Relaxed point defects in CdBe4Te5 (I-4m2)

Each is one defect in a periodic cell, named by the atoms that it adds and removes. Nearby atoms may have rearranged, and its site needn't be the most stable one. Unless it was free, the lattice is the bulk crystal's, which may come from another functional.

N in place of one Te atom (Be36Cd9NTe44, charge -1), loosely relaxed in r2SCAN+rVV10:
90
Lattice="12.2219 0 0 0 12.2219 0 6.1109 6.1109 14.8058" pbc="T T T"
Cd -0.001 4.077 0
Cd 4.063 8.15 0.022
Cd 8.158 8.146 0.023
Cd 12.221 12.221 0.003
Cd 4.136 4.148 0.081
Cd 8.09 4.153 0.082
Cd 4.134 12.141 0.083
Cd 8.089 12.14 0.085
Te 4.08 2.025 1.881
Te 8.146 2.036 1.882
Te 12.226 2.039 1.891
Te 12.222 6.119 1.881
Te 12.223 10.177 1.881
Te 4.176 6.182 2.005
Te 8.052 6.178 2.005
Te 4.176 10.124 2.008
Te 8.047 10.113 2.004
Be 2.057 6.145 3.223
Be 10.169 6.143 3.227
Be 2.058 10.146 3.223
Be 10.166 10.153 3.222
Be 2.044 2.038 3.254
Be 6.112 2.036 3.254
Be 10.185 2.034 3.251
Be 6.11 6.758 3.676
Be 6.113 9.532 3.676
Te 2.051 4.087 4.63
Te 10.171 4.079 4.629
Te 6.114 4.158 4.629
Te 2.128 8.145 4.631
Te 10.101 8.151 4.626
Te 6.109 12.137 4.623
Te 2.06 12.209 4.624
Te 10.172 12.212 4.633
N 6.113 8.145 4.661
Be 4.697 8.149 5.628
Be 7.523 8.146 5.63
Be 4.112 4.084 6.023
Be 8.112 4.091 6.027
Be 12.222 4.076 5.993
Be 12.223 8.148 5.974
Be 4.114 12.214 6.025
Be 8.108 12.207 6.021
Be 12.229 12.224 5.989
Te 4.152 6.182 7.301
Te 8.063 6.188 7.309
Te 4.153 10.119 7.307
Te 8.072 10.108 7.302
Te 12.226 6.123 7.37
Te 12.215 10.176 7.365
Te 4.088 14.26 7.393
Te 8.139 14.258 7.383
Te 12.219 14.26 7.391
Be 10.142 6.156 8.699
Be 14.305 6.158 8.707
Be 10.14 10.143 8.706
Be 14.298 10.144 8.701
Be 6.105 6.103 8.777
Be 6.114 10.199 8.772
Be 6.115 14.262 8.788
Be 10.168 14.264 8.761
Be 14.272 14.261 8.761
Te 10.17 12.2 10.119
Te 14.274 12.195 10.118
Te 10.169 16.329 10.119
Te 14.267 16.325 10.12
Te 10.169 8.146 10.153
Te 6.111 8.152 10.194
Te 14.271 8.152 10.157
Te 6.105 12.223 10.181
Te 6.106 16.3 10.185
Be 12.219 8.149 11.549
Be 12.222 12.212 11.519
Be 12.217 16.312 11.525
Be 8.157 8.149 11.597
Be 16.285 8.146 11.597
Be 8.153 12.211 11.555
Be 16.283 12.211 11.562
Be 8.155 16.311 11.558
Be 16.28 16.312 11.56
Te 12.22 6.108 12.919
Te 12.227 10.194 12.914
Te 8.151 14.26 12.901
Te 12.224 14.259 12.886
Te 16.288 14.262 12.905
Te 8.196 6.1 12.965
Te 16.246 6.099 12.97
Te 8.19 10.2 12.963
Te 16.249 10.195 12.963
Cd 6.109 14.262 14.791

N in place of one Te atom (Be36Cd9NTe44, charge +1), loosely relaxed in r2SCAN+rVV10:
90
Lattice="12.2219 0 0 0 12.2219 0 6.1109 6.1109 14.8058" pbc="T T T"
Cd 4.159 3.959 0.041
Cd 4.093 8.135 -0.001
Cd 12.101 0.386 0.564
Te 12.359 10.117 1.771
Te 3.967 2 1.923
Te 8.238 2.061 1.863
Te 12.184 5.977 1.877
Te 4.049 6.077 1.861
Te 8.115 6.142 1.858
Te 4.143 10.184 1.863
Te 8.224 10.225 1.869
N 11.765 1.446 2.859
Be 10.396 2.304 3.039
Be 6.095 2.071 3.149
Be 10.34 10.144 3.096
Be 2.026 6.011 3.221
Be 6.079 6.112 3.214
Be 10.126 6.148 3.223
Be 2.115 10.097 3.229
Be 6.17 10.156 3.213
Be 13.243 1.772 3.479
Te 10.697 12.327 4.258
Te 1.9 3.942 4.552
Te 6.075 4.067 4.586
Te 10.162 4.145 4.63
Te 2.046 8.068 4.61
Te 6.117 8.142 4.609
Te 10.217 8.196 4.598
Te 2.122 12.136 4.639
Te 6.13 12.239 4.569
Be 4.012 4.013 5.938
Be 8.096 4.106 5.968
Be 12.193 4.114 6.029
Be 4.083 8.118 5.999
Be 8.151 8.146 5.965
Be 12.241 8.134 6.006
Be 4.128 12.236 6.018
Be 12.379 12.198 6.054
Be 7.776 12.266 6.257
Te 4.051 6.066 7.35
Te 8.143 6.126 7.379
Te 12.218 6.12 7.414
Te 4.091 10.175 7.376
Te 8.182 10.191 7.367
Te 12.221 10.168 7.4
Te 4.086 14.266 7.396
Te 8.158 14.311 7.399
Te 12.23 14.279 7.404
Be 6.092 6.115 8.755
Be 10.176 6.117 8.783
Be 14.268 6.112 8.778
Be 6.107 10.187 8.783
Be 10.199 10.184 8.799
Be 14.28 10.186 8.776
Be 6.104 14.301 8.813
Be 10.199 14.288 8.804
Be 14.276 14.301 8.793
Te 10.202 12.236 10.141
Te 14.26 12.242 10.135
Te 6.114 8.15 10.158
Te 10.166 8.139 10.178
Te 14.281 8.142 10.161
Te 6.12 12.234 10.158
Te 6.117 16.34 10.199
Te 10.154 16.334 10.205
Te 14.294 16.333 10.205
Be 12.233 8.145 11.536
Be 8.178 12.241 11.527
Be 12.236 12.234 11.547
Be 16.284 12.265 11.521
Be 8.129 8.106 11.598
Be 16.312 8.132 11.57
Be 12.226 16.308 11.552
Be 16.339 16.372 11.639
Be 8.111 16.385 11.659
Te 12.221 6.117 12.889
Te 8.25 10.189 12.879
Te 12.229 10.187 12.878
Te 16.239 10.207 12.861
Te 8.178 14.264 12.89
Te 12.231 14.265 12.898
Te 16.299 14.279 12.91
Te 8.016 6.195 13.124
Te 16.405 6.201 13.077
Cd 6.131 10.478 14.52
Cd 6.139 14.15 14.736
Cd 14.229 6.145 14.769
Cd 10.224 6.173 14.801
Cd 14.225 10.203 14.797
Cd 14.256 14.303 14.791

Tl in place of one Cd atom (Be36Cd8Te45Tl, charge +1), relaxed in r2SCAN+rVV10:
90
Lattice="12.2219 0 0 0 12.2219 0 6.1109 6.1109 14.8058" pbc="T T T"
Cd 4.086 4.087 0
Cd 8.136 4.084 -0.001
Cd 4.086 8.139 0
Cd 4.138 12.225 0.042
Cd 8.083 12.221 0.041
Te 8.142 2.049 1.89
Te 4.083 2.053 1.891
Te 12.223 2.111 1.89
Te 4.077 6.113 1.89
Te 8.147 6.11 1.89
Te 12.224 6.111 1.898
Te 12.223 10.112 1.893
Te 4.084 10.173 1.889
Te 8.141 10.169 1.887
Be 2.048 6.112 3.243
Be 6.113 6.111 3.246
Be 10.178 6.111 3.242
Be 2.065 2.03 3.254
Be 6.113 2.042 3.258
Be 10.16 2.03 3.255
Be 2.067 10.193 3.255
Be 6.114 10.182 3.258
Be 10.158 10.192 3.254
Te 2.033 4.074 4.632
Te 6.113 4.079 4.639
Te 10.191 4.075 4.633
Te 2.034 8.149 4.634
Te 6.113 8.145 4.639
Te 10.191 8.149 4.632
Te 2.036 12.223 4.637
Te 6.114 12.223 4.634
Te 10.19 12.223 4.637
Be 4.077 4.071 6.019
Be 8.148 4.072 6.02
Be 12.223 4.074 6.024
Be 12.223 8.15 6.024
Be 4.078 8.152 6.02
Be 8.147 8.152 6.02
Be 4.082 12.223 6.022
Be 8.144 12.223 6.023
Be 12.223 12.223 6.028
Te 4.071 6.111 7.398
Te 8.151 6.112 7.397
Te 12.222 6.112 7.402
Te 4.073 10.186 7.402
Te 8.149 10.185 7.402
Te 12.222 10.183 7.406
Te 4.073 14.26 7.402
Te 8.149 14.26 7.402
Te 12.222 14.262 7.406
Be 6.111 6.114 8.775
Be 10.183 6.112 8.78
Be 14.26 6.112 8.78
Be 6.111 10.194 8.781
Be 10.182 10.189 8.785
Be 14.262 10.188 8.784
Be 6.111 14.256 8.781
Be 10.182 14.259 8.784
Be 14.262 14.258 8.784
Te 6.108 8.149 10.166
Te 10.182 8.144 10.171
Te 14.256 8.144 10.171
Te 6.108 12.226 10.17
Te 10.186 12.225 10.165
Te 14.252 12.224 10.164
Te 6.109 16.302 10.167
Te 10.182 16.303 10.172
Te 14.258 16.302 10.172
Be 8.137 8.177 11.549
Be 16.3 8.178 11.548
Be 8.149 12.225 11.546
Be 16.289 12.224 11.545
Be 8.138 16.272 11.55
Be 16.301 16.271 11.549
Be 12.219 8.158 11.561
Be 12.219 12.223 11.557
Be 12.22 16.287 11.561
Te 8.221 6.113 12.913
Te 12.22 6.111 12.905
Te 16.22 6.114 12.911
Te 8.161 10.195 12.914
Te 12.22 10.188 12.914
Te 16.28 10.195 12.913
Te 8.16 14.255 12.915
Te 12.221 14.258 12.914
Te 16.282 14.253 12.914
Tl 18.33 6.111 14.804
Cd 6.11 10.251 14.761
Cd 6.111 14.195 14.764
Cd 14.248 14.246 14.804

Tl in place of one Cd atom (Be36Cd8Te45Tl, charge -1), loosely relaxed in r2SCAN+rVV10:
90
Lattice="12.2219 0 0 0 12.2219 0 6.1109 6.1109 14.8058" pbc="T T T"
Cd 4.005 0.032 0.009
Cd 8.205 0.035 0.006
Cd 4.066 8.175 0.031
Cd 8.143 8.182 0.027
Cd 12.215 3.757 0.053
Cd 12.217 8.005 0.151
Te 12.216 1.632 1.762
Te 4.054 2.062 1.901
Te 8.152 2.066 1.904
Te 12.215 5.907 1.919
Te 4.063 6.121 1.903
Te 8.141 6.122 1.905
Te 4.045 10.213 1.915
Te 8.169 10.219 1.911
Te 12.221 10.022 2.204
Be 1.941 1.999 3.182
Be 10.268 1.999 3.182
Be 6.102 2.063 3.239
Be 6.107 10.211 3.237
Be 2.029 6.075 3.275
Be 6.102 6.127 3.256
Be 10.178 6.077 3.273
Be 2.051 10.142 3.374
Be 10.164 10.142 3.369
Te 2.027 4.032 4.635
Te 10.183 4.033 4.633
Te 6.106 4.09 4.649
Te 6.103 8.167 4.647
Te 6.102 12.25 4.639
Te 2.067 8.094 4.704
Te 10.14 8.096 4.702
Te 2.054 12.239 4.662
Te 10.157 12.238 4.662
Be 4.062 4.079 6.027
Be 8.149 4.078 6.029
Be 12.215 4.078 6.017
Be 12.214 8.147 6.032
Be 4.074 12.256 6.034
Be 8.133 12.257 6.031
Be 12.216 12.251 5.995
Be 4.088 8.137 6.065
Be 8.119 8.14 6.062
Te 4.078 6.106 7.438
Te 8.128 6.109 7.436
Te 12.215 6.113 7.408
Te 4.067 10.215 7.403
Te 8.14 10.219 7.402
Te 12.213 10.227 7.362
Te 4.076 14.286 7.429
Te 8.13 14.283 7.431
Te 12.212 14.269 7.402
Be 6.103 6.14 8.827
Be 10.183 6.138 8.793
Be 14.245 6.137 8.794
Be 6.104 10.242 8.777
Be 10.199 10.239 8.755
Be 14.228 10.243 8.753
Be 6.103 14.316 8.829
Be 10.186 14.285 8.792
Be 14.241 14.281 8.787
Te 6.101 8.226 10.147
Te 10.208 8.218 10.121
Te 14.217 8.221 10.116
Te 6.103 12.272 10.186
Te 10.175 12.255 10.179
Te 14.246 12.256 10.179
Te 10.197 16.315 10.169
Te 14.228 16.31 10.164
Te 6.1 16.351 10.229
Be 8.177 8.293 11.486
Be 16.246 8.296 11.481
Be 12.213 8.168 11.562
Be 12.21 12.246 11.574
Be 8.141 12.289 11.588
Be 16.285 12.288 11.582
Be 12.214 16.325 11.586
Be 8.195 16.415 11.58
Be 16.228 16.417 11.576
Te 8.231 6.312 12.803
Te 16.202 6.317 12.799
Te 12.207 6.129 12.948
Te 12.211 10.204 12.924
Te 8.121 10.257 12.926
Te 16.306 10.258 12.924
Te 12.212 14.278 12.939
Te 16.292 14.318 12.947
Te 8.137 14.317 12.953
Tl 6.102 17.068 14.124
Cd 10.163 10.195 14.804
Cd 14.263 10.198 14.802

Tl in place of one Cd atom (Be36Cd8Te45Tl, charge -3), loosely relaxed in r2SCAN+rVV10:
90
Lattice="12.2219 0 0 0 12.2219 0 6.1109 6.1109 14.8058" pbc="T T T"
Cd 8.142 4.014 0.002
Cd 4.059 4.061 0.014
Cd 4.059 8.204 0.041
Cd 12.186 3.822 0.065
Cd 12.205 8.151 0.128
Cd 8.131 8.279 0.053
Cd 9.804 12.278 0.597
Te 12.272 1.776 1.873
Te 4.049 2.034 1.904
Te 8.082 2.005 1.883
Te 12.211 5.995 1.893
Te 4.057 6.121 1.906
Te 8.13 6.123 1.866
Te 4.029 10.234 1.921
Te 8.066 10.275 1.935
Te 12.273 10.087 2.207
Be 2.004 2.065 3.247
Be 6.086 2.062 3.242
Be 10.192 2.058 3.162
Be 10.163 6.094 3.244
Be 2.019 6.096 3.274
Be 6.107 6.119 3.253
Be 10.121 10.129 3.288
Be 6.068 10.165 3.264
Be 2.068 10.129 3.394
Te 10.171 4.064 4.631
Te 6.083 12.238 4.646
Te 10.128 12.246 4.606
Te 2.038 4.076 4.675
Te 6.09 4.088 4.661
Te 2.07 8.09 4.733
Te 6.082 8.137 4.678
Te 10.136 8.103 4.675
Te 2.051 12.248 4.68
Be 12.167 12.253 5.948
Be 8.142 4.085 6.023
Be 12.195 4.093 6.017
Be 8.123 8.134 6.049
Be 12.19 8.137 6.021
Be 4.071 12.256 6.042
Be 8.133 12.255 6.002
Be 4.065 4.101 6.066
Be 4.083 8.113 6.1
Te 12.168 10.235 7.325
Te 8.125 6.108 7.433
Te 12.189 6.115 7.417
Te 4.054 10.216 7.407
Te 8.141 10.222 7.383
Te 4.058 14.277 7.437
Te 8.131 14.276 7.415
Te 12.162 14.257 7.369
Te 4.069 6.106 7.489
Be 14.174 10.259 8.709
Be 14.182 14.24 8.749
Be 6.109 6.124 8.842
Be 10.163 6.133 8.813
Be 14.219 6.123 8.819
Be 6.114 10.244 8.762
Be 10.182 10.218 8.765
Be 6.108 14.294 8.812
Be 10.164 14.296 8.808
Te 6.153 8.231 10.112
Te 14.161 8.263 10.054
Te 14.156 16.236 10.105
Te 10.2 8.198 10.154
Te 10.163 12.247 10.177
Te 14.217 12.235 10.166
Te 6.092 12.257 10.189
Te 6.126 16.306 10.197
Te 10.173 16.327 10.201
Be 16.269 8.264 11.33
Be 16.227 16.343 11.437
Be 8.178 8.25 11.529
Be 12.209 8.084 11.612
Be 12.193 12.247 11.592
Be 16.253 12.227 11.595
Be 8.136 12.274 11.597
Be 8.153 16.419 11.628
Be 12.195 16.393 11.634
Te 15.888 6.251 12.374
Te 8.121 6.296 12.901
Te 8.114 10.247 12.94
Te 12.196 10.192 12.915
Te 16.294 10.173 12.901
Te 8.129 14.301 12.947
Te 12.202 14.289 12.943
Te 16.249 14.259 12.923
Te 12.397 6.124 13.062
Tl 17.99 17.117 14.019
Cd 10.225 6.136 14.731

Tl in place of one Cd atom (Be36Cd8Te45Tl, charge -2, atomic moments summing to 0.5 μB), loosely relaxed in r2SCAN+rVV10:
90
Lattice="12.2219 0 0 0 12.2219 0 6.1109 6.1109 14.8058" pbc="T T T"
Cd 12.191 3.817 0.046
Cd 4.057 4.065 0.004
Cd 4.063 8.196 0.034
Cd 8.12 8.246 0.037
Cd 12.203 8.075 0.137
Cd 9.703 12.263 0.595
Te 12.2 1.74 1.826
Te 4.033 2.029 1.89
Te 8.106 2.021 1.884
Te 12.205 5.951 1.908
Te 4.055 6.119 1.9
Te 8.134 6.122 1.869
Te 4.035 10.233 1.911
Te 8.121 10.25 1.93
Te 12.238 10.079 2.17
Be 1.969 2.023 3.214
Be 6.077 2.047 3.232
Be 10.187 2.069 3.201
Be 6.105 6.123 3.243
Be 2.02 6.087 3.269
Be 10.159 6.088 3.256
Be 10.135 10.111 3.332
Be 6.08 10.198 3.251
Be 2.053 10.137 3.363
Te 2.022 4.053 4.648
Te 6.09 4.086 4.642
Te 10.166 4.066 4.649
Te 6.087 12.244 4.645
Te 10.136 12.242 4.63
Te 2.059 8.096 4.709
Te 10.141 8.092 4.694
Te 6.09 8.152 4.655
Te 2.033 12.238 4.662
Be 4.058 4.083 6.036
Be 8.128 4.088 6.029
Be 12.2 4.089 6.021
Be 12.201 8.139 6.03
Be 4.06 12.255 6.028
Be 8.13 12.255 6.02
Be 12.178 12.252 5.975
Be 4.08 8.13 6.07
Be 8.116 8.137 6.054
Te 12.184 10.229 7.344
Te 4.065 6.105 7.445
Te 8.118 6.111 7.438
Te 12.202 6.115 7.416
Te 4.053 10.218 7.397
Te 8.131 10.218 7.395
Te 4.058 14.277 7.427
Te 8.121 14.283 7.423
Te 12.183 14.264 7.387
Be 14.196 10.245 8.728
Be 6.094 6.133 8.824
Be 10.168 6.134 8.805
Be 14.23 6.132 8.802
Be 6.099 10.237 8.768
Be 10.183 10.225 8.765
Be 6.094 14.305 8.82
Be 10.167 14.294 8.801
Be 14.206 14.261 8.768
Te 6.127 8.221 10.127
Te 10.198 8.203 10.141
Te 14.182 8.241 10.084
Te 14.182 16.273 10.128
Te 14.222 12.242 10.169
Te 6.092 12.262 10.183
Te 10.161 12.253 10.179
Te 6.104 16.334 10.21
Te 10.176 16.323 10.187
Be 16.267 8.29 11.397
Be 8.172 8.262 11.508
Be 16.217 16.354 11.504
Be 12.199 8.079 11.607
Be 12.193 12.247 11.587
Be 8.129 12.282 11.594
Be 16.261 12.252 11.577
Be 8.172 16.426 11.602
Be 12.191 16.402 11.627
Te 15.925 6.283 12.547
Te 8.168 6.304 12.869
Te 8.11 10.249 12.933
Te 12.198 10.188 12.907
Te 16.292 10.217 12.909
Te 12.2 14.295 12.932
Te 16.263 14.275 12.937
Te 8.123 14.315 12.95
Te 12.388 6.123 13.054
Tl 5.9 17.085 13.995
Cd 10.225 6.13 14.739
Cd 14.244 10.146 14.799

Tl in place of one Cd atom (Be36Cd8Te45Tl, atomic moments summing to 0.6 μB), relaxed in r2SCAN+rVV10:
90
Lattice="12.2219 0 0 0 12.2219 0 6.1109 6.1109 14.8058" pbc="T T T"
Cd 4.076 4.079 -0.001
Cd 12.221 4.055 0.006
Cd 4.077 8.148 0
Cd 8.146 8.147 -0.001
Cd 12.222 8.165 0.008
Tl 12.21 12.214 0
Te 4.072 2.038 1.883
Te 8.155 2.037 1.881
Te 4.076 6.112 1.887
Te 8.148 6.112 1.886
Te 12.222 6.108 1.882
Te 4.072 10.186 1.885
Te 8.156 10.186 1.882
Te 12.227 2.124 2.011
Te 12.228 10.09 2.019
Be 6.114 2.037 3.235
Be 2.04 6.109 3.242
Be 6.113 6.112 3.243
Be 10.184 6.11 3.241
Be 6.114 10.188 3.236
Be 2.066 2.051 3.284
Be 10.162 2.052 3.281
Be 2.068 10.167 3.288
Be 10.162 10.167 3.285
Te 6.113 4.075 4.634
Te 6.113 8.149 4.634
Te 2.051 12.221 4.645
Te 6.114 12.224 4.627
Te 10.174 12.222 4.642
Te 2.052 4.089 4.656
Te 10.172 4.089 4.654
Te 2.052 8.128 4.658
Te 10.171 8.13 4.657
Be 4.086 4.081 6.032
Be 8.139 4.082 6.032
Be 12.222 4.077 6.021
Be 4.086 8.142 6.034
Be 8.138 8.143 6.033
Be 12.222 8.146 6.022
Be 4.084 12.223 6.021
Be 8.142 12.224 6.02
Be 12.222 12.223 6.004
Te 4.083 6.111 7.418
Te 8.139 6.113 7.417
Te 12.221 6.111 7.402
Te 4.077 10.189 7.402
Te 8.145 10.19 7.401
Te 12.22 10.195 7.386
Te 4.077 14.258 7.403
Te 8.146 14.258 7.402
Te 12.222 14.252 7.387
Be 6.111 6.114 8.8
Be 10.187 6.113 8.783
Be 14.255 6.113 8.783
Be 6.111 10.197 8.783
Be 10.19 10.198 8.771
Be 14.251 10.199 8.77
Be 6.112 14.254 8.783
Be 10.192 14.252 8.773
Be 14.252 14.251 8.771
Te 10.199 8.164 10.147
Te 14.24 8.166 10.146
Te 14.239 16.283 10.147
Te 6.11 8.165 10.159
Te 6.11 12.226 10.176
Te 10.182 12.225 10.17
Te 14.256 12.226 10.17
Te 6.11 16.287 10.16
Te 10.2 16.285 10.15
Be 8.161 8.177 11.521
Be 16.278 8.179 11.517
Be 8.162 16.273 11.523
Be 16.277 16.272 11.517
Be 12.219 8.151 11.561
Be 8.144 12.225 11.569
Be 12.219 12.223 11.561
Be 16.295 12.225 11.568
Be 12.22 16.296 11.563
Te 8.232 6.115 12.794
Te 16.2 6.115 12.783
Te 12.219 6.112 12.922
Te 8.147 10.184 12.921
Te 12.22 10.186 12.917
Te 16.295 10.183 12.92
Te 8.147 14.266 12.923
Te 12.221 14.259 12.918
Te 16.296 14.267 12.921
Cd 10.165 6.112 14.798
Cd 14.276 6.112 14.795
Cd 14.256 10.189 14.804
